Relaxed structures: Im-3m Mo(100) on I-42m Zr3GeO8(001)

5 cells of Mo(100) on 2 of Zr3GeO8(001), with [012] along [110]; the film is strained by +0.6% and +0.6% in the plane and −0.3% along its normal. The learned potential PET-MAD placed the film on the substrate, for up to three pairs of terminations. DFT then relaxed up to 6 Å on each side of the interface, with the rest of the substrate held and the rest of the film rigid, and the same atoms of each slab alone.

The strained slab of Im-3m Mo(100) alone (Mo40), relaxed in r2SCAN+rVV10:
40
Lattice="5.0088 5.0088 0 -5.0088 5.0088 0 0 0 24" pbc="T T F"
Mo -0.498 3.508 6.694
Mo -3.503 4.51 6.694
Mo 3.509 5.511 6.694
Mo 0.504 6.513 6.694
Mo -2.501 7.515 6.694
Mo 0.5 1.504 8.02
Mo -2.505 2.506 8.02
Mo 1.502 4.509 8.02
Mo -1.503 5.511 8.02
Mo -0.502 8.516 8.02
Mo 2.503 2.505 9.694
Mo -0.502 3.507 9.694
Mo -3.507 4.508 9.694
Mo 3.505 5.51 9.694
Mo 0.5 6.512 9.694
Mo 0.5 1.504 11.177
Mo -2.506 2.506 11.177
Mo 1.502 4.509 11.177
Mo -1.504 5.511 11.177
Mo -0.502 8.516 11.177
Mo 2.503 2.506 12.796
Mo -0.502 3.508 12.796
Mo -3.508 4.509 12.796
Mo 3.505 5.511 12.796
Mo 0.499 6.513 12.796
Mo 0.501 1.506 14.322
Mo -2.504 2.508 14.322
Mo 1.503 4.511 14.322
Mo -1.503 5.513 14.322
Mo -0.501 8.518 14.322
Mo 2.505 2.506 15.976
Mo -0.5 3.508 15.976
Mo -3.505 4.51 15.976
Mo 3.507 5.512 15.976
Mo 0.502 6.513 15.976
Mo 0.51 1.508 17.315
Mo -2.495 2.51 17.315
Mo 1.512 4.513 17.315
Mo -1.494 5.515 17.315
Mo -0.492 8.521 17.315

The interface (Ge8Mo40O64Zr24), relaxed in r2SCAN+rVV10:
136
Lattice="5.0088 5.0088 0 -5.0088 5.0088 0 0 0 46.08" pbc="T T F"
O 1.163 1.177 6.678
O -1.17 3.853 6.679
O 3.839 3.853 6.679
O 1.163 6.186 6.678
Zr -0.005 2.514 7.636
Zr -2.511 5.018 7.635
Zr 2.498 5.018 7.635
Zr -0.005 7.523 7.636
O -1.504 1.508 8.528
O -3.507 3.511 8.526
O 1.502 3.511 8.526
O -1.504 6.517 8.528
O 1.074 1.077 9.354
O -1.073 3.934 9.353
O 1.074 6.085 9.354
O -1.073 8.943 9.353
Zr -2.505 2.506 10.24
Zr 2.503 2.506 10.24
Ge 0 0 10.264
Ge 0 5.009 10.264
O -1.078 1.078 11.176
O -3.929 3.932 11.177
O 1.079 3.932 11.177
O -1.078 6.087 11.176
O 1.519 1.519 11.92
O -1.519 3.49 11.92
O 3.49 3.49 11.92
O 1.519 6.528 11.92
Zr 0 2.504 12.871
Zr -2.504 5.009 12.871
Zr 2.504 5.009 12.871
Zr 0 7.513 12.871
O -0.985 0.985 13.823
O -4.023 4.023 13.823
O 0.985 4.023 13.823
O -0.985 5.994 13.823
O 1.435 1.435 14.548
O -1.435 3.573 14.548
O 3.573 3.573 14.548
O 1.435 6.444 14.548
Zr 0 0 15.485
Ge -2.504 2.504 15.485
Ge 2.504 2.504 15.485
Zr 0 5.009 15.485
O -1.435 1.435 16.422
O -3.573 3.573 16.422
O 1.435 3.573 16.422
O -1.435 6.444 16.422
O 0.986 0.986 17.147
O -0.986 4.023 17.147
O 4.023 4.023 17.147
O 0.986 5.994 17.147
Zr 0 2.504 18.098
Zr -2.504 5.009 18.098
Zr 2.504 5.009 18.098
Zr 0 7.513 18.098
O -1.519 1.519 19.05
O -3.49 3.49 19.05
O 1.519 3.49 19.05
O -1.519 6.528 19.05
O 1.069 1.069 19.775
O -1.069 3.94 19.775
O 3.94 3.94 19.775
O 1.069 6.078 19.775
Ge 0 0 20.712
Zr -2.504 2.504 20.712
Zr 2.504 2.504 20.712
Ge 0 5.009 20.712
O -1.07 1.072 21.63
O 1.071 3.938 21.63
O -1.063 6.075 21.646
O 1.063 8.951 21.646
O -1.526 3.49 22.386
O -3.484 6.526 22.386
O 1.519 6.532 22.393
O -1.521 8.493 22.392
Zr -0.004 2.5 23.328
Zr -2.509 5.005 23.332
Zr 2.5 5.005 23.332
Zr -0.004 7.509 23.319
O 0.997 4.01 24.25
O 4.003 6 24.25
O -1.036 6.052 24.285
O 1.028 8.967 24.285
O 1.383 1.395 25.041
O -1.393 3.607 25.042
O 3.556 3.601 25.099
O 1.444 6.409 25.098
Ge -2.388 2.442 25.926
Ge 2.378 2.559 25.927
Zr -0.05 5.076 25.952
Zr 0.041 9.943 25.951
O -1.22 1.39 26.759
O 1.208 3.609 26.759
O -3.396 3.524 26.934
O -1.625 6.483 26.934
Mo -2.514 5.002 28.528
Mo -0.61 0.99 28.713
Mo 0.593 4.006 28.713
Mo 1.477 7.252 28.733
Mo -1.495 7.76 28.734
Mo 1.484 1.963 30.106
Mo -1.502 3.033 30.106
Mo 2.495 5.002 30.114
Mo -0.451 5.987 30.123
Mo 0.433 9.026 30.123
Mo -2.514 5.002 31.708
Mo -0.514 0.995 31.771
Mo 0.495 3.998 31.772
Mo 1.505 7.018 31.767
Mo -1.525 7.994 31.766
Mo 1.487 1.99 33.244
Mo -1.507 3.005 33.244
Mo 2.495 5.002 33.248
Mo -0.504 6.006 33.251
Mo 0.485 9.007 33.251
Mo -0.511 0.995 34.865
Mo 0.491 4 34.865
Mo -2.514 5.002 34.865
Mo 1.493 7.005 34.865
Mo -1.512 8.007 34.865
Mo 1.494 1.998 36.39
Mo -1.511 3 36.39
Mo 2.496 5.003 36.39
Mo -0.509 6.005 36.39
Mo 0.493 9.011 36.39
Mo -0.508 0.995 38.044
Mo 0.494 4 38.044
Mo -2.512 5.002 38.044
Mo 1.495 7.006 38.044
Mo -1.51 8.008 38.044
Mo 1.503 2.001 39.383
Mo -1.502 3.002 39.383
Mo 2.505 5.006 39.383
Mo -0.5 6.008 39.383
Mo 0.502 9.013 39.383
